Relaxed structures: Pb(111) on Mo2N(001) (anti-anatase structure)

The metal film is strained to fit the substrate, and the learned potential PET-MAD placed it. DFT then relaxed the substrate's upper half and the film's two nearest planes, with the rest of the film rigid.

The strained film alone (36 Pb atoms), relaxed in r2SCAN+rVV10:
36
Lattice="4.2477 4.2477 0 -8.4955 12.7432 0 0 0 33.0456" pbc="T T F"
Pb 1.101 1.125 18.673
Pb -1.245 3.471 18.698
Pb 2.048 4.412 18.676
Pb -3.625 5.82 18.668
Pb -0.306 6.778 18.697
Pb -2.656 9.126 18.691
Pb -5.047 11.503 18.692
Pb -1.753 12.43 18.706
Pb -4.112 14.791 18.689
Pb -0.851 1.587 21.471
Pb 2.464 2.553 21.495
Pb 0.072 4.887 21.497
Pb -2.293 7.229 21.46
Pb 1.027 8.17 21.484
Pb -4.628 9.608 21.49
Pb -1.32 10.519 21.486
Pb -6.982 11.993 21.466
Pb -3.69 12.914 21.487
Pb 0.582 2.821 24.501
Pb -1.778 5.181 24.501
Pb 1.525 6.125 24.501
Pb -4.138 7.54 24.501
Pb -0.834 8.484 24.501
Pb -6.498 9.9 24.501
Pb -3.194 10.844 24.501
Pb -5.554 13.204 24.501
Pb -4.61 16.508 24.501
Pb -1.306 3.293 27.361
Pb 1.997 4.237 27.361
Pb -3.666 5.653 27.361
Pb -0.362 6.597 27.361
Pb -2.722 8.956 27.361
Pb -5.082 11.316 27.361
Pb -1.778 12.26 27.361
Pb -7.442 13.676 27.361
Pb -4.138 14.62 27.361

The substrate's slab alone (60 Mo and 30 N atoms), relaxed in r2SCAN+rVV10:
90
Lattice="4.2477 4.2477 0 -8.4955 12.7432 0 0 0 33.0456" pbc="T T F"
N -0.001 2.123 5.5
N -0.001 6.371 5.5
N -4.248 10.618 5.5
N -0.001 10.618 5.5
N -4.248 14.866 5.5
Mo 0.012 4.249 5.77
Mo -4.236 8.496 5.77
Mo 0.012 8.496 5.77
Mo -8.483 12.744 5.77
Mo -4.236 12.744 5.77
Mo 2.123 2.125 5.861
Mo -2.124 6.373 5.861
Mo 2.124 6.373 5.861
Mo -6.372 10.621 5.861
Mo -2.124 10.621 5.861
Mo -2.12 4.246 7.546
Mo 2.127 4.246 7.546
Mo -2.121 8.494 7.546
Mo -6.368 12.741 7.546
Mo -2.12 12.741 7.546
Mo -0.007 2.123 7.66
Mo -0.006 6.371 7.66
Mo -4.254 10.619 7.66
Mo -0.006 10.619 7.66
Mo -4.254 14.867 7.66
N -0.001 4.247 7.765
N 4.247 4.247 7.765
N -4.248 8.495 7.765
N -0.001 8.495 7.765
N -4.248 12.742 7.765
Mo 2.124 2.124 9.612
Mo -2.124 6.372 9.612
Mo 2.124 6.372 9.612
Mo -6.372 10.619 9.612
Mo -2.124 10.619 9.612
N -2.124 4.248 9.722
N 2.124 4.248 9.722
N -2.124 8.495 9.722
N -6.372 12.743 9.722
N -2.124 12.743 9.722
Mo 0 0 9.832
Mo 0 4.248 9.832
Mo -4.248 8.495 9.832
Mo 0 8.495 9.832
Mo -4.248 12.743 9.832
Mo -0.001 2.124 11.483
Mo -4.248 6.372 11.482
Mo -0.001 6.371 11.483
Mo -4.248 10.619 11.483
Mo -4.248 14.866 11.484
N 2.122 2.125 11.722
N -2.125 6.372 11.722
N 2.122 6.372 11.722
N -6.373 10.62 11.722
N -2.125 10.62 11.722
Mo -2.127 4.248 11.784
Mo 2.121 4.248 11.785
Mo -2.127 8.496 11.783
Mo -6.373 12.744 11.785
Mo -2.126 12.744 11.786
N 0.003 2.124 13.588
N -4.247 6.372 13.587
N 0.002 6.372 13.588
N -4.247 10.62 13.588
N -4.246 14.868 13.588
Mo 0 0 13.725
Mo 0.002 4.248 13.724
Mo -4.251 8.496 13.724
Mo 0 8.495 13.725
Mo -4.249 12.744 13.724
Mo 2.123 2.123 13.863
Mo -2.124 6.371 13.86
Mo 2.123 6.369 13.86
Mo -6.37 10.62 13.862
Mo -2.123 10.622 13.86
Mo -2.122 4.251 15.52
Mo 2.127 4.254 15.521
Mo -2.125 8.488 15.519
Mo -6.371 12.742 15.52
Mo -2.126 12.736 15.521
Mo -0.023 2.12 15.601
Mo -4.247 6.373 15.602
Mo -0.012 6.37 15.602
Mo -4.236 10.624 15.602
Mo -4.252 14.868 15.601
N 0.007 4.245 15.883
N -4.25 8.5 15.883
N 0.002 8.496 15.882
N -8.49 12.741 15.886
N -4.248 12.746 15.886

The strained film alone (36 Pb atoms), relaxed in r2SCAN+rVV10:
36
Lattice="4.2477 4.2477 0 -8.4955 12.7432 0 0 0 33.0456" pbc="T T F"
Pb -0.64 3.719 17.874
Pb 2.663 4.662 17.874
Pb -3 6.078 17.874
Pb 0.303 7.022 17.874
Pb -5.36 8.438 17.874
Pb -2.056 9.382 17.874
Pb -4.416 11.742 17.874
Pb -6.776 14.102 17.874
Pb -3.472 15.046 17.874
Pb -0.243 1.844 20.674
Pb -2.603 4.204 20.674
Pb 0.701 5.148 20.674
Pb -1.659 7.508 20.674
Pb -4.019 9.868 20.674
Pb -0.715 10.812 20.674
Pb -6.379 12.228 20.674
Pb -3.075 13.172 20.674
Pb -5.435 15.531 20.674
Pb 1.162 3.177 23.739
Pb -1.198 5.537 23.739
Pb 2.106 6.481 23.739
Pb -3.558 7.897 23.739
Pb -0.254 8.841 23.739
Pb -5.918 10.257 23.739
Pb -2.614 11.201 23.739
Pb -8.278 12.617 23.739
Pb -4.974 13.561 23.739
Pb -0.726 3.649 26.599
Pb 2.578 4.593 26.599
Pb -3.086 6.009 26.599
Pb 0.218 6.953 26.599
Pb -5.446 8.369 26.599
Pb -2.142 9.313 26.599
Pb -4.502 11.673 26.599
Pb -6.862 14.033 26.599
Pb -3.558 14.977 26.599
